Relaxed surfaces of Y6N5 (C2/m)

Miller indices refer to the conventional cell with roughly a = 6.1 Å, b = 10.5 Å, c = 6.1 Å, beta = 109.7°. A slab's termination, or an adsorbate's site, needn't be the most stable one. Unless it was free, the lattice is the bulk crystal's, which may come from another functional.

A (131) slab with O added as an adsorbate (15 N, 1 O and 18 Y atoms), relaxed in r2SCAN with the first 22 atoms held:
34
Lattice="7.7733 0 0 3.1241 9.351 0 0 0 20.3777" pbc="T T F"
Y 5.491 0.8 6.372
Y 7.108 5.391 6.519
Y 5.538 8.698 6.541
N 7.743 0.018 6.561
N 3.145 1.551 6.575
Y 8.521 2.327 6.589
N 6.22 3.096 6.573
Y 3.864 3.762 6.565
N 9.291 4.672 6.605
Y 10.017 7.087 6.55
N 7.816 7.819 6.561
Y 6.263 3.198 8.941
N 3.904 3.875 8.944
Y 1.592 4.687 8.904
N 7.006 5.455 8.939
N 10.107 7.035 8.933
Y 7.749 7.712 8.936
N 5.457 8.588 8.918
Y 3.188 9.317 8.903
Y 3.051 1.593 8.975
N 0.782 2.321 8.96
Y 4.647 6.223 8.974
N 7.74 0.012 11.3
N 3.128 1.563 11.324
Y 8.508 2.283 11.296
N 6.225 3.115 11.319
Y 3.931 3.87 11.289
O 9.325 4.685 11.296
Y 6.972 5.473 11.308
N 4.687 6.218 11.264
Y 10.12 7.077 11.276
N 7.801 7.79 11.311
Y 5.474 8.577 11.297
Y 5.432 0.772 11.503

A (131) slab (15 N and 18 Y atoms), relaxed in r2SCAN with the first 22 atoms held:
33
Lattice="7.7733 0 0 3.1241 9.351 0 0 0 20.3777" pbc="T T F"
Y 5.491 0.8 6.372
Y 7.108 5.391 6.519
Y 5.538 8.698 6.541
N 7.743 0.018 6.561
N 3.145 1.551 6.575
Y 8.521 2.327 6.589
N 6.22 3.096 6.573
Y 3.864 3.762 6.565
N 9.291 4.672 6.605
Y 10.017 7.087 6.55
N 7.816 7.819 6.561
Y 6.263 3.198 8.941
N 3.904 3.875 8.944
Y 1.592 4.687 8.904
N 7.006 5.455 8.939
N 10.107 7.035 8.933
Y 7.749 7.712 8.936
N 5.457 8.588 8.918
Y 3.188 9.317 8.903
Y 3.051 1.593 8.975
N 0.782 2.321 8.96
Y 4.647 6.223 8.974
N 7.743 0.008 11.299
N 3.142 1.543 11.314
Y 8.477 2.212 11.334
N 6.195 3.091 11.316
Y 3.997 3.821 11.325
N 4.719 6.238 11.27
Y 10.146 7.147 11.312
N 7.791 7.81 11.302
Y 5.49 8.584 11.289
Y 6.902 5.521 11.352
Y 5.396 0.758 11.505

A (131) slab with C added as an adsorbate (1 C, 15 N and 18 Y atoms), relaxed in RPBE with the first 22 atoms held:
34
Lattice="7.8454 0 0 3.1534 9.4384 0 0 0 20.4314" pbc="T T F"
Y 5.549 0.81 6.394
Y 7.177 5.437 6.533
N 7.807 0.019 6.559
N 3.174 1.565 6.573
Y 8.598 2.349 6.606
N 6.274 3.124 6.572
Y 3.901 3.791 6.58
N 9.368 4.715 6.605
Y 10.107 7.159 6.564
N 7.891 7.895 6.559
Y 5.599 8.783 6.555
Y 1.607 4.73 8.93
N 5.511 8.67 8.941
Y 3.222 9.403 8.926
Y 3.075 1.608 9.005
N 0.786 2.341 8.99
Y 6.32 3.23 8.968
N 3.941 3.909 8.972
N 7.071 5.506 8.966
Y 4.69 6.282 9.002
N 10.201 7.103 8.959
Y 7.822 7.781 8.963
N 7.83 0.007 11.308
N 3.196 1.525 11.318
N 6.27 3.1 11.321
N 4.749 6.326 11.258
N 7.853 7.923 11.307
Y 8.598 2.365 11.386
Y 3.92 3.917 11.386
C 1.58 4.724 11.355
Y 7.084 5.507 11.405
Y 10.204 7.09 11.37
Y 5.524 8.66 11.359
Y 5.495 0.782 11.514

A (131) slab with O added as an adsorbate (15 N, 1 O and 18 Y atoms), relaxed in RPBE with the first 22 atoms held:
34
Lattice="7.8454 0 0 3.1534 9.4384 0 0 0 20.4314" pbc="T T F"
Y 5.549 0.81 6.394
Y 7.177 5.437 6.533
N 7.807 0.019 6.559
N 3.174 1.565 6.573
Y 8.598 2.349 6.606
N 6.274 3.124 6.572
Y 3.901 3.791 6.58
N 9.368 4.715 6.605
Y 10.107 7.159 6.564
N 7.891 7.895 6.559
Y 5.599 8.783 6.555
Y 1.607 4.73 8.93
N 5.511 8.67 8.941
Y 3.222 9.403 8.926
Y 3.075 1.608 9.005
N 0.786 2.341 8.99
Y 6.32 3.23 8.968
N 3.941 3.909 8.972
N 7.071 5.506 8.966
Y 4.69 6.282 9.002
N 10.201 7.103 8.959
Y 7.822 7.781 8.963
Y 8.58 2.296 11.338
Y 3.974 3.903 11.33
Y 7.033 5.527 11.35
N 4.736 6.277 11.317
Y 10.215 7.151 11.316
Y 5.528 8.655 11.336
N 7.81 0.012 11.357
N 3.163 1.573 11.379
N 6.28 3.14 11.371
O 9.412 4.73 11.363
N 7.873 7.866 11.363
Y 5.477 0.779 11.536

A (10-1) slab with C added as an adsorbate (1 C, 15 N and 18 Y atoms), relaxed in RPBE with the first 21 atoms held:
34
Lattice="7.0135 0 0 0 10.5262 0 0 0 20.5055" pbc="T T F"
Y 3.48 0 6.413
Y 0.012 0 6.644
N 1.787 1.722 6.594
N 5.252 1.788 6.591
Y 3.566 3.405 6.611
Y 6.935 3.429 6.574
N 5.302 5.263 6.638
Y 3.566 7.122 6.611
Y 6.935 7.097 6.574
N 5.252 8.738 6.591
N 1.787 8.805 6.594
Y 5.261 5.263 8.93
N 0 0 9.003
Y 1.714 1.793 8.972
Y 5.299 1.793 9.034
N 0 3.475 9.003
N 3.507 3.481 9.003
N 3.507 7.045 9.003
N 0 7.051 9.003
Y 1.714 8.733 8.972
Y 5.299 8.733 9.034
Y 1.755 5.263 9.096
N 1.764 1.703 11.35
N 1.728 5.263 11.33
N 1.764 8.824 11.35
Y 0.019 0 11.385
N 5.231 1.705 11.353
Y 3.527 3.5 11.413
Y 7.007 3.524 11.444
C 5.26 5.264 11.39
Y 3.527 7.026 11.413
Y 7.007 7.003 11.444
N 5.231 8.821 11.353
Y 3.499 0 11.582

A (10-1) slab with O added as an adsorbate (15 N, 1 O and 18 Y atoms), relaxed in RPBE with the first 21 atoms held:
34
Lattice="7.0135 0 0 0 10.5262 0 0 0 20.5055" pbc="T T F"
Y 3.48 0 6.413
Y 0.012 0 6.644
N 1.787 1.722 6.594
N 5.252 1.788 6.591
Y 3.566 3.405 6.611
Y 6.935 3.429 6.574
N 5.302 5.263 6.638
Y 3.566 7.122 6.611
Y 6.935 7.097 6.574
N 5.252 8.738 6.591
N 1.787 8.805 6.594
Y 5.261 5.263 8.93
N 0 0 9.003
Y 1.714 1.793 8.972
Y 5.299 1.793 9.034
N 0 3.475 9.003
N 3.507 3.481 9.003
N 3.507 7.045 9.003
N 0 7.051 9.003
Y 1.714 8.733 8.972
Y 5.299 8.733 9.034
Y 1.757 5.263 9.038
N 1.727 5.263 11.345
Y 0.01 0 11.368
N 1.772 1.768 11.404
N 5.235 1.759 11.407
Y 0.032 3.483 11.378
Y 3.48 3.455 11.353
O 5.284 5.263 11.398
Y 0.031 7.043 11.378
Y 3.48 7.071 11.353
N 1.772 8.758 11.404
N 5.235 8.767 11.407
Y 3.506 0 11.592
